Relaxed surfaces of ErCrO3 (Pnma)

Miller indices refer to the conventional cell with roughly a = 5.5 Å, b = 7.5 Å, c = 5.2 Å. A slab's termination, or an adsorbate's site, needn't be the most stable one. Unless it was free, the lattice is the bulk crystal's, which may come from another functional.

A (121) slab (12 Cr, 12 Er and 36 O atoms), relaxed in r2SCAN:
60
Lattice="7.5658 0 0 -0.4647 10.6322 0 0 0 22.8623" pbc="T T F"
O 3.673 1.76 7.849
O 6.935 8.933 7.759
O -0.148 3.429 7.897
O 3.885 7.03 7.92
O 1.931 5.118 8.23
Er 1.903 2.819 8.588
Er 5.537 2.727 8.682
Cr 3.979 0.13 8.798
Cr 0.106 5.094 8.803
O 1.72 10.019 8.787
Cr -0.233 10.385 8.756
O 5.934 0.56 8.852
Cr 3.71 5.414 8.854
Er 2.098 7.863 8.941
Er 5.709 7.722 8.953
O 5.695 5.239 9.175
O 0.221 6.922 9.677
O 4.092 9.024 9.796
O 0.821 1.452 9.903
O 3.52 3.659 9.851
O 0.516 4.25 10.444
O 3.16 6.402 10.357
O 3.754 0.868 10.523
O 7.084 9.547 10.455
O 5.904 2.59 10.838
Er 5.824 0.18 11.129
Er 1.865 0.059 11.336
Cr 0.232 2.587 11.431
Cr 4.015 2.587 11.431
O 5.675 7.302 11.429
Cr 0 7.903 11.431
Cr 3.783 7.903 11.431
O 1.891 8.504 11.433
Er 6.165 5.115 11.526
Er 2.207 4.994 11.733
O 2.126 2.584 12.024
O 4.277 4.306 12.339
O 7.515 0.924 12.419
O 0.482 6.26 12.407
O 4.405 9.404 12.505
O 4.511 1.515 13.011
O 7.21 3.722 12.959
O 3.473 6.783 13.066
O -0.221 8.884 13.185
O 1.871 10.567 13.687
Er 5.468 7.943 13.921
Er 1.857 8.084 13.91
O 2.097 4.614 14.01
Cr 3.856 10.392 14.008
Cr 0.359 0.08 14.06
Cr 4.051 5.044 14.064
Cr 0.233 5.421 14.106
O 5.845 5.787 14.075
Er 2.493 2.447 14.18
Er 6.128 2.355 14.274
O 6.1 0.056 14.632
O 3.68 8.776 14.942
O 0.613 1.745 14.965
O 4.357 3.414 15.013
O 0.631 6.873 15.103

A (121) slab with H added as an adsorbate (12 Cr, 12 Er, 1 H and 36 O atoms, net moment 1 μB), relaxed in r2SCAN with the first 35 atoms held:
61
Lattice="7.5658 0 0 -0.4647 10.6322 0 0 0 22.8623" pbc="T T F"
O 6.935 8.933 6.509
O 3.673 1.76 6.599
O -0.148 3.429 6.647
O 3.885 7.03 6.67
O 1.931 5.118 6.98
Er 1.903 2.819 7.338
Er 5.537 2.727 7.432
Cr 3.979 0.13 7.548
O 1.72 10.019 7.537
Cr -0.233 10.385 7.506
O 5.934 0.56 7.602
Cr 0.106 5.094 7.553
Cr 3.71 5.414 7.604
Er 5.709 7.722 7.703
Er 2.098 7.863 7.691
O 5.695 5.239 7.925
O 0.221 6.922 8.427
O 4.092 9.024 8.546
O 3.52 3.659 8.601
O 0.821 1.452 8.653
O 3.16 6.402 9.107
O 0.516 4.25 9.194
O 7.084 9.547 9.205
O 3.754 0.868 9.273
O 5.904 2.59 9.588
Er 5.824 0.18 9.879
Er 1.865 0.059 10.086
Cr 0.232 2.587 10.181
Cr 4.015 2.587 10.181
O 5.675 7.302 10.179
Cr 0 7.903 10.181
Cr 3.783 7.903 10.181
O 1.891 8.504 10.183
Er 6.165 5.115 10.276
Er 2.207 4.994 10.483
O 2.124 2.568 10.776
O 4.286 4.296 11.088
O 7.513 0.908 11.175
O 0.538 6.329 11.154
O 4.393 9.404 11.251
O 7.196 3.696 11.71
O 4.505 1.507 11.777
O 3.484 6.76 11.804
O -0.241 8.826 11.998
O 1.859 10.508 12.413
Er 5.411 7.898 12.636
Er 1.845 8.048 12.569
Cr 0.346 0.041 12.811
O 2.121 4.562 12.769
Cr 4.059 4.997 12.825
Cr 3.841 10.376 12.759
Er 2.495 2.421 12.935
O 5.829 5.767 12.865
Cr 0.189 5.186 12.958
Er 6.141 2.333 13.063
O 6.082 0.036 13.4
O 0.625 1.687 13.728
O 3.628 8.738 13.67
O 4.355 3.379 13.791
O 0.704 6.846 14.026
H 0.921 6.685 14.946

A (121) slab with H added as an adsorbate (12 Cr, 12 Er, 1 H and 36 O atoms, net moment 1 μB), relaxed in r2SCAN with the first 35 atoms held:
61
Lattice="7.5658 0 0 -0.4647 10.6322 0 0 0 22.8623" pbc="T T F"
O 6.935 8.933 6.509
O 3.673 1.76 6.599
O -0.148 3.429 6.647
O 3.885 7.03 6.67
O 1.931 5.118 6.98
Er 1.903 2.819 7.338
Er 5.537 2.727 7.432
Cr 3.979 0.13 7.548
O 1.72 10.019 7.537
Cr -0.233 10.385 7.506
O 5.934 0.56 7.602
Cr 0.106 5.094 7.553
Cr 3.71 5.414 7.604
Er 5.709 7.722 7.703
Er 2.098 7.863 7.691
O 5.695 5.239 7.925
O 0.221 6.922 8.427
O 4.092 9.024 8.546
O 3.52 3.659 8.601
O 0.821 1.452 8.653
O 3.16 6.402 9.107
O 0.516 4.25 9.194
O 7.084 9.547 9.205
O 3.754 0.868 9.273
O 5.904 2.59 9.588
Er 5.824 0.18 9.879
Er 1.865 0.059 10.086
Cr 0.232 2.587 10.181
Cr 4.015 2.587 10.181
O 5.675 7.302 10.179
Cr 0 7.903 10.181
Cr 3.783 7.903 10.181
O 1.891 8.504 10.183
Er 6.165 5.115 10.276
Er 2.207 4.994 10.483
O 2.131 2.584 10.796
O 7.518 0.915 11.148
O 4.271 4.337 11.079
O 0.496 6.258 11.17
O 4.356 9.405 11.25
O 4.552 1.538 11.735
O 7.191 3.736 11.746
O 3.478 6.807 11.825
O -0.206 8.836 11.969
O 1.857 10.555 12.332
Er 1.918 8.178 12.594
Er 5.382 8.078 12.666
Cr 0.367 0.072 12.784
O 2.052 4.613 12.754
Cr 4.077 5.086 12.799
Cr 0.258 5.456 12.845
O 5.926 5.832 12.788
Cr 3.8 10.534 12.875
Er 2.562 2.374 12.993
Er 6.11 2.304 13.088
O 5.681 10.589 13.343
O 0.62 1.733 13.691
O 4.409 3.537 13.744
O 3.615 8.808 13.724
O 0.743 6.735 13.829
H 3.865 0.96 14.146

A (121) slab with H added as an adsorbate (12 Cr, 12 Er, 1 H and 36 O atoms, net moment 1 μB), relaxed in HSE06+D4 with the first 35 atoms held:
61
Lattice="7.5658 0 0 -0.4647 10.6322 0 0 0 22.8623" pbc="T T F"
O 6.935 8.933 6.509
O 3.673 1.76 6.599
O -0.148 3.429 6.647
O 3.885 7.03 6.67
O 1.931 5.118 6.98
Er 1.903 2.819 7.338
Er 5.537 2.727 7.432
Cr 3.979 0.13 7.548
O 1.72 10.019 7.537
Cr -0.233 10.385 7.506
O 5.934 0.56 7.602
Cr 0.106 5.094 7.553
Cr 3.71 5.414 7.604
Er 5.709 7.722 7.703
Er 2.098 7.863 7.691
O 5.695 5.239 7.925
O 0.221 6.922 8.427
O 4.092 9.024 8.546
O 3.52 3.659 8.601
O 0.821 1.452 8.653
O 3.16 6.402 9.107
O 0.516 4.25 9.194
O 7.084 9.547 9.205
O 3.754 0.868 9.273
O 5.904 2.59 9.588
Er 5.824 0.18 9.879
Er 1.865 0.059 10.086
Cr 0.232 2.587 10.181
Cr 4.015 2.587 10.181
O 5.675 7.302 10.179
Cr 0 7.903 10.181
Cr 3.783 7.903 10.181
O 1.891 8.504 10.183
Er 6.165 5.115 10.276
Er 2.207 4.994 10.483
O 2.126 2.574 10.768
O 4.285 4.294 11.077
O 0.543 6.334 11.131
O 7.516 0.908 11.16
O 4.396 9.4 11.237
O 7.192 3.693 11.698
O 4.489 1.504 11.77
O 3.486 6.759 11.792
O -0.24 8.824 11.998
O 1.855 10.508 12.4
Er 5.406 7.888 12.612
Er 1.847 8.037 12.554
Cr 3.837 10.373 12.732
Cr 0.341 0.049 12.798
O 2.132 4.563 12.756
Cr 4.06 5 12.805
Er 2.492 2.434 12.917
O 5.819 5.77 12.858
Er 6.126 2.331 13.028
Cr 0.19 5.189 12.952
O 6.075 0.054 13.37
O 3.629 8.737 13.636
O 0.617 1.701 13.696
O 4.355 3.382 13.763
O 0.719 6.847 14.025
H 0.954 6.697 14.939
